Relaxed structures from a DFT study of a Si dangling bond (backed by two C and one N) near the interface of nitrided SiO2 on 4H-SiC(11-20)

They can include metastable forms and reference structures, such as a clean host or a free molecule. Learned potentials proposed many of the starting structures, and made any amorphous part.

A reaction's end (C68H6N12O60Si107), relaxed in r2SCAN:
253
Lattice="10.6618 0 0 0 10.0772 0 0.2082 1.0451 27.3764" pbc="T T T"
Si 2.633 0.175 0.595
C 2.721 2.137 0.566
Si 0.946 2.887 0.634
Si 8.014 0.407 0.721
Si 9.948 5.391 0.68
Si 6.194 7.823 0.708
C 6.3 9.696 0.697
Si 6.267 2.861 0.782
N 0.873 4.649 0.85
Si 4.587 5.295 0.78
Si 0.933 7.847 0.767
N 1.002 9.611 0.846
N 7.852 2.157 0.904
N 6.211 4.613 0.896
N 4.62 7.046 0.906
N 10.006 7.142 0.895
C 0.038 2.134 2.129
C 8.931 4.674 2.122
C 7.201 7.179 2.149
C 3.615 9.666 2.125
Si 0.072 0.245 2.166
Si 5.372 0.27 2.196
C 5.345 2.153 2.243
Si 3.58 2.751 2.203
Si 8.909 2.783 2.172
C 3.58 4.649 2.219
Si 1.817 5.28 2.2
Si 7.163 5.292 2.196
C 1.871 7.16 2.217
Si 3.642 7.76 2.206
Si 8.976 7.806 2.176
C 8.959 9.707 2.152
Si 2.715 0.225 3.707
Si 8.065 0.255 3.729
C 2.69 2.124 3.725
C 8.06 2.157 3.745
Si 0.914 2.759 3.718
C 0.931 4.651 3.744
Si 9.818 5.29 3.723
C 9.826 7.191 3.745
Si 6.294 7.806 3.729
C 0.934 9.693 3.735
C 6.282 9.697 3.724
Si 6.268 2.774 3.759
C 6.281 4.668 3.756
Si 4.491 5.281 3.76
C 4.513 7.182 3.764
Si 0.953 7.8 3.75
Si 0.056 0.246 5.277
Si 5.389 0.246 5.267
C 0.045 2.14 5.27
C 5.376 2.141 5.284
Si 3.595 2.757 5.272
Si 8.934 2.768 5.283
C 3.599 4.647 5.287
C 8.934 4.658 5.269
Si 1.822 5.279 5.281
Si 7.16 5.29 5.286
C 1.837 7.177 5.284
C 7.171 7.184 5.272
Si 3.615 7.803 5.287
Si 8.945 7.807 5.28
C 3.609 9.692 5.261
C 8.941 9.695 5.272
C 2.711 2.139 6.815
C 8.042 2.144 6.82
Si 0.935 2.763 6.811
Si 6.265 2.768 6.818
C 0.936 4.652 6.819
C 6.269 4.657 6.822
Si 4.491 5.283 6.822
Si 9.825 5.287 6.812
C 4.499 7.18 6.825
C 9.831 7.181 6.816
Si 0.945 7.803 6.817
Si 6.275 7.806 6.809
C 0.942 9.692 6.821
C 6.272 9.694 6.807
Si 2.717 10.323 6.81
Si 8.049 10.326 6.812
C 5.374 2.143 8.348
C 10.708 2.139 8.349
C 1.834 7.179 8.349
C 7.165 7.181 8.342
Si 8.941 7.804 8.349
Si 5.382 10.326 8.343
Si 3.598 2.765 8.359
Si 8.931 2.764 8.357
C 3.6 4.654 8.357
C 8.933 4.653 8.351
Si 1.825 5.284 8.355
Si 7.158 5.288 8.354
Si 3.609 7.805 8.361
C 3.604 9.694 8.354
C 8.939 9.693 8.351
Si 10.715 10.323 8.364
C 2.705 2.14 9.905
C 8.036 2.142 9.896
Si 0.926 2.759 9.892
Si 6.259 2.769 9.882
C 0.933 4.649 9.891
C 6.267 4.657 9.89
Si 4.492 5.287 9.892
Si 9.818 5.281 9.893
C 4.504 7.184 9.9
C 9.834 7.176 9.88
Si 0.95 7.8 9.885
Si 6.28 7.807 9.879
C 0.942 9.689 9.916
C 6.272 9.694 9.873
Si 2.717 10.321 9.903
Si 8.05 10.325 9.89
C 10.698 2.135 11.425
C 5.372 2.153 11.412
Si 3.584 2.77 11.448
Si 8.913 2.752 11.444
C 8.918 4.647 11.438
C 3.612 4.662 11.43
Si 1.826 5.273 11.424
Si 7.144 5.291 11.428
C 1.843 7.179 11.409
C 7.171 7.188 11.408
Si 3.624 7.804 11.446
Si 8.959 7.804 11.414
C 8.935 9.696 11.431
Si 5.391 10.328 11.405
C 3.604 9.701 11.451
Si 10.712 10.314 11.469
C 9.88 7.176 12.944
C 6.287 9.698 12.944
C 2.658 2.148 13.031
C 8.008 2.133 13.009
Si 0.88 2.725 12.994
Si 6.241 2.776 12.965
C 0.923 4.63 12.972
C 6.258 4.665 13.003
Si 4.473 5.295 12.992
Si 9.836 5.289 12.953
C 4.546 7.178 13.015
Si 0.989 7.793 12.966
Si 6.311 7.802 12.968
Si 2.699 10.34 13.001
Si 8.063 10.306 12.996
C 0.945 9.68 13.075
N 5.22 2.144 14.247
N 2.006 7.111 14.233
N 10.549 2 14.286
N 3.484 4.63 14.308
N 7.315 7.141 14.268
N 8.999 9.587 14.337
Si 1.872 5.377 14.408
Si 8.927 7.827 14.419
Si 5.343 10.458 14.367
Si 8.966 2.768 14.507
Si 3.638 2.876 14.459
C 8.991 4.676 14.546
Si 7.234 5.381 14.451
Si 3.581 7.825 14.484
C 3.645 9.691 14.479
Si 10.586 10.334 14.559
H 3.137 10.049 15.386
O 6.339 10.103 15.579
H 8.324 2.244 15.729
O 0.907 5.173 15.731
O 9.649 7.137 15.724
O 6.449 4.905 15.782
Si 9.967 5.527 15.919
O 4.154 7.322 15.922
O 3.14 2.517 15.986
O 0.42 9.944 16.096
H 10.655 2.933 16.468
H 10.026 2.952 16.855
O 4.162 4.67 17.129
Si 5.748 5.032 17.213
Si 6.4 9.997 17.16
Si 3.345 3.305 17.407
O 9.501 5.175 17.431
Si 4.654 7.576 17.436
O 5.143 9.104 17.633
O 7.776 9.308 17.584
O 5.873 6.552 17.73
Si 0.547 9.911 17.732
O 6.435 1.395 17.767
O 1.906 3.546 18.07
O 6.422 3.983 18.233
O 1.966 9.298 18.206
O 0.476 1.334 18.289
O 4.236 2.479 18.491
O 3.495 7.281 18.523
O 10.077 9.081 18.559
Si 5.845 2.548 18.701
Si 0.969 2.654 19.044
Si 9.874 5.031 18.995
Si 8.528 9.246 19.006
O 0.455 6.02 19.342
Si 2.763 8.462 19.347
O 10.309 3.521 19.383
O 7.887 7.995 19.8
O 8.633 5.469 19.948
O 8.276 10.561 19.936
O 3.916 9.34 20.059
O 6.321 2.315 20.211
O 1.854 2.258 20.328
O 1.804 7.887 20.52
Si 0.67 6.773 20.762
Si 8.441 6.854 20.79
Si 7.216 1.186 20.951
O 9.91 7.4 21.24
O 6.148 10.132 21.439
Si 4.559 9.781 21.471
Si 2.381 1.861 21.782
O 3.767 1.051 21.858
O 1.043 5.699 21.922
O 8.058 1.949 22.112
O 7.472 6.628 22.053
O 1.195 0.993 22.48
O 4.302 8.58 22.523
O 9.689 4.096 22.638
O 2.68 3.181 22.67
O 7.006 4.213 22.933
Si 8.327 3.266 23.028
Si 0.176 5.139 23.175
Si 6.835 5.788 23.299
O 5.298 6.302 23.55
Si 4.937 7.88 23.832
O 10.158 6.35 23.971
O 6.389 8.531 24.049
Si 1.027 10.847 24.073
Si 2.313 3.395 24.226
O 1.187 4.535 24.272
O 10.136 10.718 24.43
O 1.912 9.587 24.52
O 8.582 2.783 24.561
O 7.673 5.974 24.683
O 1.648 2.056 24.843
O 8.88 8.252 25.044
O 7.56 10.521 25.008
O 3.602 3.755 25.106
Si 9.084 6.652 25.119
O 4.007 8.222 25.127
Si 8.895 1.33 25.187
Si 7.427 8.933 25.192
Si 2.853 9.173 25.767
Si 4.045 4.002 26.632
O 9.531 6.121 26.581
O 6.9 8.402 26.618
O 3.395 10.492 26.612
O 9.169 1.319 26.774
O 5.597 3.481 26.831
H 0.412 3.62 26.777
O 4.112 5.631 26.848
O 1.888 8.37 26.791
H 5.969 11.087 27.182

A reaction's end (C68H6N12O60Si107), relaxed in r2SCAN:
253
Lattice="10.6618 0 0 0 10.0772 0 0.2082 1.0451 27.3764" pbc="T T T"
Si 2.637 0.173 0.593
C 2.727 2.133 0.555
Si 0.952 2.884 0.629
Si 8.019 0.401 0.725
Si 9.954 5.389 0.679
Si 6.2 7.818 0.706
C 6.306 9.691 0.698
Si 6.271 2.855 0.775
N 0.879 4.646 0.847
Si 4.591 5.288 0.77
Si 0.937 7.845 0.766
N 1.008 9.608 0.847
N 7.857 2.153 0.904
N 6.216 4.608 0.892
N 4.626 7.04 0.902
N 10.012 7.139 0.896
C 0.045 2.13 2.127
C 8.938 4.67 2.121
C 7.208 7.174 2.148
C 3.622 9.662 2.123
Si 0.078 0.241 2.166
Si 5.379 0.266 2.195
C 5.351 2.149 2.239
Si 3.586 2.747 2.196
Si 8.915 2.78 2.171
C 3.586 4.644 2.213
Si 1.823 5.275 2.198
Si 7.168 5.286 2.192
C 1.877 7.156 2.215
Si 3.648 7.755 2.203
Si 8.982 7.802 2.177
C 8.966 9.703 2.155
Si 2.723 0.221 3.706
Si 8.073 0.251 3.731
C 2.698 2.12 3.721
C 8.068 2.153 3.746
Si 0.922 2.755 3.716
C 0.939 4.647 3.743
Si 9.825 5.285 3.722
C 9.834 7.186 3.746
Si 0.961 7.796 3.749
Si 6.302 7.801 3.728
C 0.942 9.689 3.736
C 6.29 9.693 3.725
Si 6.275 2.769 3.757
C 6.288 4.663 3.754
Si 4.498 5.277 3.756
C 4.521 7.178 3.761
Si 0.065 0.242 5.278
Si 5.399 0.241 5.269
C 0.054 2.136 5.27
C 5.386 2.137 5.283
Si 3.604 2.753 5.269
Si 8.943 2.764 5.285
C 3.608 4.643 5.285
C 8.943 4.653 5.27
Si 1.831 5.275 5.28
Si 7.168 5.286 5.286
C 1.846 7.173 5.283
C 7.179 7.18 5.272
Si 3.624 7.799 5.286
Si 8.954 7.803 5.282
C 3.618 9.688 5.26
C 8.949 9.691 5.275
C 2.722 2.135 6.815
C 8.053 2.14 6.825
Si 0.945 2.759 6.81
Si 6.275 2.763 6.818
C 0.946 4.647 6.819
C 6.279 4.652 6.824
Si 4.501 5.279 6.821
Si 9.835 5.282 6.814
C 4.508 7.175 6.824
C 9.841 7.177 6.818
Si 0.955 7.799 6.817
Si 6.285 7.801 6.809
C 0.952 9.688 6.822
C 6.282 9.69 6.81
Si 2.728 10.319 6.81
Si 8.06 10.322 6.816
C 5.387 2.139 8.349
C 1.845 7.174 8.349
C 7.177 7.177 8.343
Si 5.394 10.322 8.347
C 10.72 2.135 8.351
Si 3.61 2.76 8.358
Si 8.943 2.76 8.364
C 3.612 4.65 8.358
C 8.944 4.649 8.356
Si 1.835 5.279 8.354
Si 7.17 5.284 8.358
Si 3.621 7.8 8.36
Si 8.953 7.799 8.352
C 3.616 9.69 8.355
C 8.95 9.689 8.356
Si 0.065 10.318 8.366
C 2.719 2.136 9.905
C 8.05 2.137 9.908
Si 0.938 2.754 9.893
Si 6.274 2.765 9.882
C 0.944 4.644 9.891
C 6.28 4.654 9.898
Si 4.505 5.282 9.893
Si 9.829 5.276 9.897
C 4.517 7.179 9.899
C 9.845 7.172 9.885
Si 0.963 7.795 9.886
Si 6.293 7.802 9.88
C 0.955 9.685 9.918
C 6.286 9.69 9.881
Si 2.731 10.317 9.905
Si 8.063 10.32 9.897
C 10.708 2.129 11.426
C 5.395 2.151 11.41
Si 3.603 2.764 11.447
C 8.928 4.642 11.446
C 3.626 4.657 11.431
Si 1.839 5.269 11.423
Si 7.156 5.288 11.441
C 1.859 7.175 11.407
C 7.184 7.184 11.41
Si 3.64 7.799 11.444
Si 8.972 7.8 11.421
C 8.946 9.693 11.441
Si 5.409 10.326 11.415
Si 8.926 2.748 11.462
C 3.622 9.696 11.452
Si 10.725 10.309 11.47
C 2.669 2.14 13.019
Si 0.905 2.722 12.983
Si 6.257 2.773 12.969
C 0.934 4.625 12.968
C 6.272 4.663 13.031
Si 4.486 5.288 12.996
Si 9.846 5.283 12.959
C 4.562 7.171 13.011
C 9.898 7.17 12.951
Si 1.004 7.786 12.964
Si 6.329 7.803 12.968
C 6.302 9.695 12.964
Si 2.714 10.332 13
Si 8.081 10.302 13.015
C 8.03 2.129 13.056
C 0.961 9.672 13.071
N 5.19 2.128 14.199
N 2.017 7.101 14.23
N 10.617 2.006 14.295
N 3.49 4.62 14.306
N 7.343 7.158 14.258
N 9.025 9.588 14.348
Si 1.882 5.368 14.405
Si 8.953 7.827 14.429
Si 5.343 10.454 14.376
Si 9.043 2.76 14.539
Si 3.627 2.868 14.453
Si 7.246 5.406 14.479
Si 3.594 7.81 14.477
C 3.652 9.675 14.484
C 8.998 4.668 14.557
Si 10.618 10.334 14.558
H 3.14 10.031 15.389
O 6.319 10.211 15.634
O 0.922 5.154 15.726
O 9.656 7.119 15.741
H 8.62 2.201 15.831
H 6.354 2.665 15.833
O 6.461 5.11 15.854
Si 9.985 5.508 15.918
O 4.176 7.278 15.899
O 3.156 2.508 15.992
O 0.449 9.914 16.084
H 6.908 2.793 16.298
O 4.147 4.668 17.111
Si 6.34 9.994 17.209
Si 5.718 5.067 17.267
Si 3.32 3.315 17.41
O 9.538 5.071 17.411
Si 4.567 7.571 17.438
O 5.063 9.096 17.593
O 7.721 9.295 17.603
Si 0.501 10.001 17.721
O 5.75 6.558 17.879
O 6.349 1.307 17.985
O 0.329 1.474 18.117
O 1.876 3.574 18.061
O 6.384 3.982 18.262
O 1.924 9.502 18.309
O 3.31 7.344 18.426
O 4.187 2.522 18.539
O 10.044 9.164 18.559
Si 5.789 2.568 18.787
Si 0.915 2.676 19.006
Si 9.862 5.049 18.993
Si 8.494 9.295 19.019
O 0.418 6.075 19.32
Si 2.705 8.527 19.345
O 10.31 3.568 19.457
O 7.871 8.047 19.833
O 8.599 5.514 19.904
O 8.245 10.614 19.943
O 3.953 9.272 20.052
O 1.783 2.157 20.264
O 6.285 2.391 20.302
O 1.757 7.941 20.521
Si 0.644 6.804 20.754
Si 8.416 6.876 20.786
Si 7.192 1.223 20.978
O 9.884 7.406 21.256
O 6.132 10.154 21.45
Si 4.553 9.766 21.464
Si 2.332 1.827 21.733
O 3.72 1.023 21.805
O 1.032 5.715 21.895
O 7.451 6.62 22.046
O 8.06 1.95 22.142
O 1.162 0.968 22.464
O 4.302 8.581 22.536
O 2.646 3.155 22.613
O 9.685 4.11 22.643
Si 8.331 3.273 23.048
O 7.004 4.211 22.955
Si 0.183 5.152 23.16
Si 6.834 5.788 23.305
O 5.299 6.301 23.567
Si 4.942 7.882 23.84
O 10.177 6.358 23.975
O 6.396 8.533 24.05
Si 1.023 10.838 24.062
Si 2.321 3.386 24.183
O 1.214 4.544 24.236
O 10.138 10.71 24.44
O 1.918 9.586 24.513
O 8.6 2.79 24.579
O 7.686 5.982 24.679
O 1.649 2.056 24.81
O 8.889 8.258 25.043
O 7.564 10.525 25.014
O 3.609 3.739 25.078
Si 9.096 6.658 25.116
O 4.014 8.224 25.136
Si 8.902 1.33 25.195
Si 7.434 8.935 25.192
Si 2.854 9.175 25.764
Si 4.049 3.993 26.609
O 9.538 6.124 26.58
O 6.908 8.399 26.617
O 3.396 10.494 26.608
O 9.178 1.311 26.782
O 5.602 3.475 26.822
H 0.415 3.619 26.772
O 4.117 5.621 26.836
O 1.889 8.372 26.788
H 5.976 11.084 27.183

A reaction's end (C68H6N12O60Si107), relaxed in HSE06:
253
Lattice="10.6618 0 0 0 10.0772 0 0.2082 1.0451 27.3764" pbc="T T T"
Si 2.632 0.17 0.614
C 2.721 2.132 0.586
Si 8.011 0.407 0.738
Si 0.948 2.884 0.656
Si 9.95 5.389 0.695
Si 6.197 7.818 0.727
C 6.3 9.692 0.716
Si 6.263 2.856 0.804
Si 4.591 5.287 0.802
Si 0.937 7.844 0.785
N 7.846 2.153 0.928
N 0.873 4.644 0.869
N 6.21 4.606 0.918
N 4.628 7.037 0.927
N 10.014 7.136 0.915
N 1.005 9.605 0.867
C 0.037 2.129 2.144
C 8.932 4.669 2.134
C 3.617 9.659 2.138
Si 0.074 0.239 2.182
Si 5.373 0.265 2.211
Si 3.579 2.745 2.218
Si 8.908 2.778 2.188
C 3.579 4.642 2.236
Si 1.816 5.274 2.215
Si 7.164 5.286 2.212
C 1.877 7.154 2.23
C 7.207 7.172 2.163
Si 3.647 7.753 2.221
Si 8.982 7.8 2.191
C 8.961 9.702 2.163
C 5.342 2.147 2.26
Si 2.716 0.219 3.717
Si 8.066 0.25 3.737
C 2.688 2.118 3.736
Si 0.914 2.753 3.729
Si 9.82 5.284 3.731
Si 6.298 7.799 3.738
C 0.936 9.687 3.747
C 6.285 9.691 3.734
C 8.059 2.152 3.757
Si 6.268 2.768 3.771
C 0.931 4.646 3.755
C 6.282 4.662 3.768
Si 4.493 5.276 3.771
C 4.518 7.176 3.775
C 9.831 7.185 3.755
Si 0.957 7.795 3.759
Si 0.056 0.241 5.285
Si 5.39 0.24 5.274
C 0.044 2.134 5.277
C 5.376 2.135 5.291
Si 3.595 2.751 5.278
Si 8.935 2.763 5.29
C 3.601 4.641 5.294
C 8.936 4.652 5.275
Si 1.825 5.274 5.287
Si 7.163 5.285 5.293
C 1.841 7.171 5.289
C 7.175 7.178 5.278
Si 3.619 7.798 5.294
Si 8.948 7.802 5.287
C 3.611 9.687 5.266
C 8.942 9.69 5.277
C 2.71 2.133 6.818
C 8.042 2.138 6.823
Si 0.936 2.758 6.813
Si 6.266 2.762 6.82
C 0.938 4.646 6.821
C 6.271 4.651 6.824
Si 4.494 5.278 6.825
Si 9.828 5.282 6.814
C 4.503 7.174 6.828
C 9.836 7.175 6.817
Si 0.949 7.798 6.818
Si 6.278 7.8 6.81
C 0.944 9.686 6.824
C 6.274 9.688 6.81
Si 2.718 10.318 6.812
Si 8.05 10.321 6.814
C 5.374 2.138 8.346
C 10.707 2.133 8.348
C 8.935 4.648 8.35
C 1.839 7.173 8.346
C 7.17 7.176 8.339
Si 8.945 7.798 8.346
C 8.941 9.687 8.349
Si 5.383 10.322 8.342
Si 3.599 2.76 8.358
Si 8.932 2.759 8.356
C 3.602 4.649 8.356
Si 1.827 5.279 8.353
Si 7.162 5.283 8.353
Si 3.612 7.8 8.359
C 3.607 9.689 8.352
Si 10.716 10.318 8.364
C 2.705 2.135 9.9
C 8.036 2.136 9.89
Si 0.927 2.754 9.886
Si 6.26 2.764 9.876
C 0.934 4.643 9.884
C 6.269 4.652 9.885
Si 4.495 5.282 9.886
Si 9.821 5.276 9.887
C 4.509 7.178 9.895
C 9.839 7.171 9.873
Si 0.954 7.795 9.878
Si 6.284 7.802 9.872
C 0.944 9.684 9.912
C 6.275 9.69 9.868
Si 2.719 10.316 9.897
Si 8.052 10.32 9.884
C 5.372 2.148 11.402
C 10.697 2.129 11.415
Si 8.914 2.747 11.435
Si 3.585 2.765 11.44
C 8.919 4.641 11.428
C 3.614 4.657 11.419
Si 1.829 5.268 11.413
Si 7.147 5.287 11.419
C 1.849 7.174 11.397
C 7.176 7.183 11.396
Si 3.628 7.799 11.437
Si 8.963 7.8 11.403
C 3.608 9.696 11.441
C 8.938 9.691 11.421
Si 5.394 10.324 11.397
Si 10.714 10.309 11.461
Si 9.839 5.285 12.938
C 9.888 7.171 12.926
Si 0.994 7.789 12.948
C 6.292 9.693 12.933
C 2.657 2.144 13.019
C 8.009 2.129 12.997
Si 0.88 2.719 12.98
Si 6.242 2.771 12.95
C 0.924 4.624 12.956
C 6.26 4.661 12.992
Si 4.475 5.29 12.977
C 4.552 7.173 13.002
Si 6.317 7.798 12.951
Si 2.702 10.337 12.986
Si 8.069 10.302 12.983
C 0.948 9.676 13.064
N 5.217 2.14 14.227
N 2.013 7.106 14.208
N 7.324 7.137 14.243
N 10.549 1.995 14.269
N 3.483 4.625 14.287
N 9.005 9.581 14.319
Si 3.639 2.874 14.442
Si 1.875 5.375 14.385
Si 7.24 5.381 14.434
Si 8.932 7.822 14.395
Si 5.344 10.457 14.35
Si 8.971 2.766 14.49
C 8.995 4.673 14.529
Si 3.583 7.823 14.464
C 3.647 9.688 14.46
Si 10.588 10.331 14.547
H 3.14 10.046 15.365
O 6.331 10.111 15.571
H 8.326 2.242 15.709
O 0.911 5.178 15.705
O 9.652 7.135 15.698
O 6.457 4.923 15.77
Si 9.974 5.53 15.898
O 4.144 7.328 15.906
O 3.148 2.525 15.972
O 0.419 9.951 16.087
H 10.628 2.935 16.442
H 9.997 2.966 16.829
O 4.165 4.674 17.104
Si 5.746 5.042 17.194
Si 6.381 10.004 17.152
Si 3.348 3.314 17.391
O 9.521 5.194 17.415
Si 4.639 7.581 17.42
O 5.123 9.109 17.613
O 7.748 9.315 17.595
O 5.857 6.559 17.717
Si 0.543 9.927 17.723
O 6.417 1.401 17.757
O 1.915 3.556 18.063
O 6.419 3.991 18.211
O 1.946 9.297 18.217
O 0.499 1.353 18.268
O 4.235 2.497 18.479
O 3.479 7.285 18.503
O 10.058 9.121 18.546
Si 5.841 2.563 18.686
Si 0.972 2.67 19.035
Si 9.878 5.044 18.979
Si 8.515 9.269 19.007
O 0.46 6.018 19.348
Si 2.755 8.456 19.344
O 10.306 3.532 19.356
O 7.897 8.015 19.809
O 8.636 5.489 19.925
O 8.262 10.58 19.937
O 3.916 9.319 20.058
O 6.318 2.337 20.194
O 1.828 2.287 20.34
O 1.807 7.876 20.521
Si 0.671 6.767 20.768
Si 8.445 6.861 20.782
Si 7.204 1.21 20.945
O 9.913 7.395 21.241
O 6.133 10.161 21.429
Si 4.551 9.789 21.462
O 3.745 1.052 21.828
Si 2.369 1.874 21.783
O 1.036 5.699 21.932
O 7.476 6.627 22.042
O 8.042 1.973 22.105
O 1.191 1.008 22.491
O 4.309 8.602 22.531
O 2.697 3.178 22.682
O 9.678 4.109 22.662
O 6.999 4.229 22.943
Si 8.313 3.278 23.036
Si 10.835 5.145 23.189
Si 6.838 5.805 23.297
O 5.304 6.324 23.547
Si 4.935 7.898 23.837
O 10.172 6.356 23.996
O 6.387 8.54 24.069
Si 1.023 10.86 24.083
Si 2.321 3.398 24.233
O 1.192 4.532 24.269
O 10.133 10.739 24.443
O 1.896 9.598 24.537
O 8.559 2.78 24.563
O 7.682 5.99 24.676
O 1.652 2.063 24.847
O 7.56 10.52 25.027
O 3.598 3.76 25.128
Si 9.089 6.659 25.132
O 3.995 8.237 25.124
O 8.879 8.257 25.062
Si 8.886 1.338 25.198
Si 7.426 8.934 25.211
Si 2.843 9.181 25.776
O 9.531 6.13 26.596
O 6.901 8.407 26.636
O 3.386 10.493 26.627
Si 4.045 4 26.653
O 9.157 1.335 26.784
H 0.419 3.62 26.795
O 1.887 8.376 26.804
O 5.593 3.478 26.854
O 4.114 5.625 26.873
H 5.97 11.082 27.201
